Relaxed crystal structures

AgGaSn2Bi4 (I4/mmm), relaxed in r2SCAN+rVV10:
{"group": "I4/mmm", "cell": {"a": 6.107, "c": 12.172}, "sites": [["Ag", "2a", 0, 0, 0], ["Ga", "2b", 0, 0, 0.5], ["Sn", "4d", 0, 0.5, 0.25], ["Bi", "4c", 0, 0.5, 0], ["Bi", "4e", 0, 0, 0.2526]]}

AgGaSn2Bi4 (I-42m), relaxed in r2SCAN+rVV10:
{"group": "I-42m", "cell": {"a": 6.618, "c": 12.925}, "sites": [["Ag", "2a", 0, 0, 0], ["Ga", "2b", 0, 0, 0.5], ["Sn", "4d", 0, 0.5, 0.25], ["Bi", "8i", 0.2518, 0.2518, 0.1124]]}

AgGaSn2Bi4 (R3m), relaxed in r2SCAN+rVV10:
{"group": "R3m", "cell": {"a": 4.522, "c": 82.295}, "sites": [["Bi", "3a", 0, 0, 0.9963], ["Sn", "3a", 0, 0, 0.3463], ["Ga", "3a", 0, 0, 0.3783], ["Sn", "3a", 0, 0, 0.7203], ["Ag", "3a", 0, 0, 0.4105], ["Ga", "3a", 0, 0, 0.7542], ["Sn", "3a", 0, 0, 0.1], ["Ag", "3a", 0, 0, 0.7869], ["Sn", "3a", 0, 0, 0.1367], ["Bi", "3a", 0, 0, 0.4881], ["Bi", "3a", 0, 0, 0.8492], ["Bi", "3a", 0, 0, 0.2024], ["Bi", "3a", 0, 0, 0.5643], ["Bi", "3a", 0, 0, 0.9173], ["Bi", "3a", 0, 0, 0.2798], ["Bi", "3a", 0, 0, 0.6328]]}

AgGaSn2Bi4 (P3m1), relaxed in r2SCAN+rVV10:
{"group": "P3m1", "cell": {"a": 4.554, "c": 137.132}, "sites": [["Bi", "1a", 0, 0, 0], ["Sn", "1b", "1/3", "2/3", 0.0097], ["Sn", "1b", "1/3", "2/3", 0.0303], ["Sn", "1c", "2/3", "1/3", 0.0374], ["Sn", "1c", "2/3", "1/3", 0.058], ["Sn", "1a", 0, 0, 0.0651], ["Sn", "1a", 0, 0, 0.0857], ["Sn", "1b", "1/3", "2/3", 0.0928], ["Sn", "1b", "1/3", "2/3", 0.1134], ["Sn", "1c", "2/3", "1/3", 0.1206], ["Sn", "1c", "2/3", "1/3", 0.1412], ["Sn", "1a", 0, 0, 0.1483], ["Sn", "1a", 0, 0, 0.1689], ["Sn", "1b", "1/3", "2/3", 0.176], ["Sn", "1b", "1/3", "2/3", 0.1966], ["Sn", "1c", "2/3", "1/3", 0.2037], ["Sn", "1c", "2/3", "1/3", 0.2244], ["Sn", "1b", "1/3", "2/3", 0.2316], ["Sn", "1b", "1/3", "2/3", 0.2522], ["Sn", "1a", 0, 0, 0.2595], ["Sn", "1a", 0, 0, 0.2802], ["Ga", "1c", "2/3", "1/3", 0.2859], ["Ag", "1b", "1/3", "2/3", 0.2964], ["Ga", "1a", 0, 0, 0.3077], ["Ag", "1c", "2/3", "1/3", 0.3053], ["Ga", "1b", "1/3", "2/3", 0.3173], ["Ag", "1a", 0, 0, 0.3307], ["Ga", "1c", "2/3", "1/3", 0.3252], ["Ag", "1b", "1/3", "2/3", 0.3376], ["Ga", "1a", 0, 0, 0.3507], ["Ag", "1c", "2/3", "1/3", 0.345], ["Ga", "1b", "1/3", "2/3", 0.3578], ["Ag", "1a", 0, 0, 0.3706], ["Ga", "1c", "2/3", "1/3", 0.3662], ["Ag", "1b", "1/3", "2/3", 0.3779], ["Ga", "1a", 0, 0, 0.3893], ["Ag", "1c", "2/3", "1/3", 0.4019], ["Ga", "1b", "1/3", "2/3", 0.3967], ["Ag", "1a", 0, 0, 0.4091], ["Ga", "1c", "2/3", "1/3", 0.4224], ["Ag", "1b", "1/3", "2/3", 0.4166], ["Bi", "1a", 0, 0, 0.4319], ["Bi", "1b", "1/3", "2/3", 0.4494], ["Bi", "1c", "2/3", "1/3", 0.4612], ["Bi", "1a", 0, 0, 0.4783], ["Bi", "1b", "1/3", "2/3", 0.49], ["Bi", "1c", "2/3", "1/3", 0.5072], ["Bi", "1a", 0, 0, 0.5188], ["Bi", "1b", "1/3", "2/3", 0.5361], ["Bi", "1c", "2/3", "1/3", 0.5477], ["Bi", "1a", 0, 0, 0.565], ["Bi", "1b", "1/3", "2/3", 0.5767], ["Bi", "1c", "2/3", "1/3", 0.5939], ["Bi", "1a", 0, 0, 0.6056], ["Bi", "1b", "1/3", "2/3", 0.6228], ["Bi", "1c", "2/3", "1/3", 0.6345], ["Bi", "1a", 0, 0, 0.6518], ["Bi", "1b", "1/3", "2/3", 0.6634], ["Bi", "1c", "2/3", "1/3", 0.6807], ["Bi", "1a", 0, 0, 0.6924], ["Bi", "1b", "1/3", "2/3", 0.7096], ["Bi", "1c", "2/3", "1/3", 0.7213], ["Bi", "1a", 0, 0, 0.7386], ["Bi", "1b", "1/3", "2/3", 0.7502], ["Bi", "1c", "2/3", "1/3", 0.7675], ["Bi", "1a", 0, 0, 0.7791], ["Bi", "1b", "1/3", "2/3", 0.7964], ["Bi", "1c", "2/3", "1/3", 0.8081], ["Bi", "1a", 0, 0, 0.8254], ["Bi", "1b", "1/3", "2/3", 0.837], ["Bi", "1c", "2/3", "1/3", 0.8543], ["Bi", "1a", 0, 0, 0.8659], ["Bi", "1b", "1/3", "2/3", 0.8832], ["Bi", "1c", "2/3", "1/3", 0.8949], ["Bi", "1a", 0, 0, 0.9122], ["Bi", "1b", "1/3", "2/3", 0.9238], ["Bi", "1c", "2/3", "1/3", 0.9411], ["Bi", "1a", 0, 0, 0.9528], ["Bi", "1b", "1/3", "2/3", 0.9703], ["Bi", "1c", "2/3", "1/3", 0.9819]]}

AgGaSn2Bi4 (Cm), relaxed in r2SCAN+rVV10:
{"group": "Cm", "cell": {"a": 7.86, "b": 4.566, "c": 137.81, "beta": 90.98}, "sites": [["Bi", "2a", 0, 0, 0], ["Sn", "2a", 0.337, 0, 0.0097], ["Sn", "2a", 0.3429, 0, 0.0301], ["Sn", "2a", 0.6791, 0, 0.0372], ["Sn", "2a", 0.6853, 0, 0.0577], ["Sn", "2a", 0.0216, 0, 0.0648], ["Sn", "2a", 0.0277, 0, 0.0853], ["Sn", "2a", 0.364, 0, 0.0924], ["Sn", "2a", 0.3701, 0, 0.1129], ["Sn", "2a", 0.7064, 0, 0.12], ["Sn", "2a", 0.7125, 0, 0.1405], ["Sn", "2a", 0.0487, 0, 0.1476], ["Sn", "2a", 0.0548, 0, 0.1681], ["Sn", "2a", 0.3911, 0, 0.1752], ["Sn", "2a", 0.3972, 0, 0.1957], ["Sn", "2a", 0.7334, 0, 0.2028], ["Sn", "2a", 0.7394, 0, 0.2233], ["Sn", "2a", 0.0757, 0, 0.2304], ["Sn", "2a", 0.0826, 0, 0.2509], ["Sn", "2a", 0.4189, 0, 0.2581], ["Sn", "2a", 0.4151, 0, 0.2786], ["Ag", "2a", 0.0828, 0, 0.2848], ["Ag", "2a", 0.7504, 0, 0.2911], ["Ag", "2a", 0.4184, 0, 0.2992], ["Ag", "2a", 0.0853, 0, 0.3057], ["Ag", "2a", 0.7526, 0, 0.312], ["Ag", "2a", 0.4189, 0, 0.3194], ["Ag", "2a", 0.0856, 0, 0.3264], ["Ag", "2a", 0.754, 0, 0.3327], ["Ag", "2a", 0.4198, 0, 0.3397], ["Ag", "2a", 0.093, 0, 0.3474], ["Ga", "2a", 0.7533, 0, 0.3526], ["Ga", "2a", 0.4317, 0, 0.3592], ["Ga", "2a", 0.931, 0, 0.3697], ["Ga", "2a", 0.2438, 0, 0.3751], ["Ga", "2a", 0.7507, 0, 0.3859], ["Ga", "2a", 0.4422, 0, 0.391], ["Ga", "2a", 0.9574, 0, 0.4016], ["Ga", "2a", 0.2676, 0, 0.4072], ["Ga", "2a", 0.7464, 0, 0.4164], ["Ga", "2a", 0.4617, 0, 0.4243], ["Bi", "2a", -0.1157, 0, 0.4357], ["Bi", "2a", 0.1917, 0, 0.4517], ["Bi", "2a", 0.5409, 0, 0.4637], ["Bi", "2a", -0.1521, 0, 0.4805], ["Bi", "2a", 0.1949, 0, 0.4923], ["Bi", "2a", 0.5096, 0, 0.5092], ["Bi", "2a", -0.146, 0, 0.5209], ["Bi", "2a", 0.1761, 0, 0.538], ["Bi", "2a", 0.5181, 0, 0.5497], ["Bi", "2a", -0.1533, 0, 0.5668], ["Bi", "2a", 0.187, 0, 0.5784], ["Bi", "2a", 0.52, 0, 0.5956], ["Bi", "2a", -0.1409, 0, 0.6072], ["Bi", "2a", 0.1951, 0, 0.6244], ["Bi", "2a", 0.5334, 0, 0.636], ["Bi", "2a", -0.1287, 0, 0.6532], ["Bi", "2a", 0.2091, 0, 0.6648], ["Bi", "2a", 0.5481, 0, 0.682], ["Bi", "2a", -0.1143, 0, 0.6936], ["Bi", "2a", 0.2253, 0, 0.7109], ["Bi", "2a", 0.5627, 0, 0.7225], ["Bi", "2a", -0.0973, 0, 0.7397], ["Bi", "2a", 0.24, 0, 0.7513], ["Bi", "2a", 0.5802, 0, 0.7685], ["Bi", "2a", -0.0825, 0, 0.7801], ["Bi", "2a", 0.2578, 0, 0.7973], ["Bi", "2a", 0.595, 0, 0.8089], ["Bi", "2a", -0.0647, 0, 0.8261], ["Bi", "2a", 0.2726, 0, 0.8377], ["Bi", "2a", 0.6128, 0, 0.8549], ["Bi", "2a", -0.0499, 0, 0.8665], ["Bi", "2a", 0.2903, 0, 0.8837], ["Bi", "2a", 0.6276, 0, 0.8953], ["Bi", "2a", -0.0323, 0, 0.9125], ["Bi", "2a", 0.3051, 0, 0.9242], ["Bi", "2a", 0.645, 0, 0.9414], ["Bi", "2a", -0.0176, 0, 0.953], ["Bi", "2a", 0.3223, 0, 0.9704], ["Bi", "2a", 0.6597, 0, 0.9819]]}

Ag2Ga (P-3m1), no spin, relaxed in r2SCAN+rVV10:
{"group": "P-3m1", "cell": {"a": 4.497, "c": 2.846}, "sites": [["Ga", "1a", 0, 0, 0], ["Ag", "2d", "1/3", "2/3", 0.2637]]}

AgGaSn (F-43m), no spin, relaxed in r2SCAN+rVV10:
{"group": "F-43m", "cell": {"a": 6.404}, "sites": [["Sn", "4a", 0, 0, 0], ["Ag", "4b", 0.5, 0.5, 0.5], ["Ga", "4c", 0.25, 0.25, 0.25]]}

AgGaSn2Bi4 (P21/m), relaxed in r2SCAN+rVV10:
{"group": "P2_1/m", "cell": {"a": 4.964, "b": 4.569, "c": 41.948, "beta": 90.8}, "sites": [["Ag", "2e", 0.083, 0.25, 0.0187], ["Ag", "2e", 0.5786, 0.25, 0.9812], ["Ga", "2e", 0.1063, 0.25, 0.4852], ["Ga", "2e", 0.6084, 0.25, 0.514], ["Sn", "2e", 0.052, 0.25, 0.9416], ["Sn", "2e", 0.5673, 0.25, 0.058], ["Sn", "2e", 0.853, 0.25, 0.7199], ["Sn", "2e", 0.8837, 0.25, 0.4261], ["Bi", "2e", 0.0147, 0.25, 0.7892], ["Bi", "2e", 0.1726, 0.25, 0.6605], ["Bi", "2e", 0.1845, 0.25, 0.3655], ["Bi", "2e", 0.4672, 0.25, 0.1292], ["Bi", "2e", 0.4939, 0.25, 0.5783], ["Bi", "2e", 0.5247, 0.25, 0.2822], ["Bi", "2e", 0.574, 0.25, 0.2097], ["Bi", "2e", 0.9426, 0.25, 0.87]]}
